Relaxed structures from a DFT study of ZrCl4 adsorbed on bare hexagonal La2O3(0001)

They can include metastable forms and reference structures, such as a clean host or a free molecule. Learned potentials proposed many of the starting structures, and made any amorphous part.

A slab (Cl4La36O54Zr), relaxed in r2SCAN+rVV10 with the first 45 atoms held:
95
Lattice="11.7859 0 0 -5.893 10.2069 0 0 0 31" pbc="T T F"
O 1.963 1.134 5
O 5.891 1.134 5
O 9.82 1.134 5
O -0.001 4.536 5
O 3.927 4.536 5
O 7.856 4.536 5
O -1.966 7.938 5
O 1.963 7.938 5
O 5.891 7.938 5
La -0.001 2.267 5.603
La 3.928 2.267 5.603
La 7.856 2.267 5.603
La -1.965 5.67 5.603
La 1.963 5.67 5.603
La 5.892 5.67 5.603
La -3.93 9.072 5.603
La -0.001 9.072 5.603
La 3.928 9.072 5.603
O 3.926 0 7.106
O 7.855 0 7.106
O 11.784 0 7.106
O 1.962 3.402 7.106
O 5.891 3.402 7.106
O 9.819 3.402 7.106
O -0.002 6.805 7.106
O 3.926 6.805 7.106
O 7.855 6.805 7.106
La 1.96 1.131 8.585
La 5.888 1.131 8.585
La 9.817 1.131 8.585
La -0.005 4.533 8.585
La 3.924 4.533 8.585
La 7.853 4.533 8.585
La -1.969 7.936 8.585
La 1.96 7.936 8.585
La 5.888 7.936 8.585
O -0.004 2.265 9.241
O 3.924 2.265 9.241
O 7.853 2.265 9.241
O -1.968 5.668 9.241
O 1.96 5.668 9.241
O 5.889 5.668 9.241
O -3.933 9.07 9.241
O -0.004 9.07 9.241
O 3.924 9.07 9.241
O 5.921 1.149 10.995
O 9.781 1.142 10.992
O 3.88 4.538 11.028
O 7.867 4.475 10.988
O 0.013 4.56 11.017
O 1.961 7.927 11.048
O 1.968 1.09 11.084
O -1.97 7.944 11.098
O 5.902 7.978 11.073
La -0.027 2.273 11.697
La 3.947 2.268 11.673
La 7.854 2.26 11.688
La -1.995 5.634 11.679
La 1.955 5.668 11.68
La 5.899 5.656 11.694
La -3.927 9.047 11.738
La 0.011 9.11 11.67
La 3.919 9.099 11.689
O 4.123 0.15 13.127
O 5.806 3.474 13.149
O 7.818 6.499 13.062
O 11.56 0.254 13.243
O 1.863 3.286 13.248
O -1.803 3.388 13.237
O -0.028 6.79 13.219
O 3.998 6.823 13.198
O 1.99 10.192 13.163
O -3.903 9.004 14.421
La 2.045 1.119 14.558
La -1.87 7.909 14.557
La 5.862 1.129 14.679
La 9.731 1.079 14.702
La 3.94 4.527 14.71
La -0.036 4.64 14.713
La 7.818 4.595 14.686
La 1.947 7.935 14.66
La 5.798 7.924 14.708
O 7.816 2.299 15.097
O -2.002 5.736 15.222
O 1.97 5.673 15.188
O 3.91 2.252 15.262
O 3.857 9.043 15.253
O -0.001 9.068 15.274
O 5.861 5.698 15.356
O 0.109 2.32 15.712
Cl -5.049 9.921 17.151
Zr 0.098 2.139 17.596
Cl -0.496 4.493 17.843
Cl 9.634 1.302 17.928
Cl 2.263 2.472 18.559

A slab (Cl4La36O54Zr), relaxed in r2SCAN+rVV10 with the first 45 atoms held:
95
Lattice="11.7859 0 0 -5.893 10.2069 0 0 0 31" pbc="T T F"
O 1.963 1.134 5
O 5.891 1.134 5
O 9.82 1.134 5
O -0.001 4.536 5
O 3.927 4.536 5
O 7.856 4.536 5
O -1.966 7.938 5
O 1.963 7.938 5
O 5.891 7.938 5
La -0.001 2.267 5.603
La 3.928 2.267 5.603
La 7.856 2.267 5.603
La -1.965 5.67 5.603
La 1.963 5.67 5.603
La 5.892 5.67 5.603
La -3.93 9.072 5.603
La -0.001 9.072 5.603
La 3.928 9.072 5.603
O 3.926 0 7.106
O 7.855 0 7.106
O 11.784 0 7.106
O 1.962 3.402 7.106
O 5.891 3.402 7.106
O 9.819 3.402 7.106
O -0.002 6.805 7.106
O 3.926 6.805 7.106
O 7.855 6.805 7.106
La 1.96 1.131 8.585
La 5.888 1.131 8.585
La 9.817 1.131 8.585
La -0.005 4.533 8.585
La 3.924 4.533 8.585
La 7.853 4.533 8.585
La -1.969 7.936 8.585
La 1.96 7.936 8.585
La 5.888 7.936 8.585
O -0.004 2.265 9.241
O 3.924 2.265 9.241
O 7.853 2.265 9.241
O -1.968 5.668 9.241
O 1.96 5.668 9.241
O 5.889 5.668 9.241
O -3.933 9.07 9.241
O -0.004 9.07 9.241
O 3.924 9.07 9.241
O 1.934 1.091 11.012
O 9.773 1.148 11.015
O 5.96 1.22 11.015
O 3.884 4.509 11.032
O 7.867 4.468 11.004
O -2.005 7.976 11.027
O 0.008 4.534 11.12
O 1.936 7.875 11.081
O 5.947 7.988 11.127
La -0.018 2.237 11.72
La 3.893 2.247 11.713
La 7.897 2.259 11.711
La 5.879 5.624 11.672
La -1.99 5.684 11.671
La -3.882 9.107 11.687
La -0.017 9.136 11.7
La 3.874 9.081 11.695
La 1.997 5.642 11.754
O 4.309 0.299 13.136
O 4.202 6.735 13.107
O 1.874 2.986 13.16
O -2.002 3.656 13.219
O 1.944 9.95 13.244
O 11.346 0.044 13.323
O 7.749 6.438 13.302
O -0.328 7.032 13.26
O 5.772 3.761 13.466
O -3.779 9.171 14.217
O 1.886 5.585 14.325
La 5.965 7.991 14.287
La -0.147 4.465 14.651
La 7.975 4.461 14.681
La 1.735 7.959 14.651
La 5.782 1.147 14.818
La 1.924 1.259 14.792
La 3.949 4.68 14.833
La -1.937 7.867 14.766
O 7.892 2.184 15.049
La 9.839 0.9 15.115
O -0.109 2.3 15.367
O 3.866 2.401 15.435
O 3.9 8.662 15.403
O -0.108 9.097 15.437
O -1.973 5.626 15.463
O 5.308 6.419 16.072
Cl -5.3 9.41 16.899
Zr 4.423 7.783 17.208
Cl 2.3 6.441 17.261
Cl 3.117 10.036 17.818
Cl 5.162 7.296 19.432
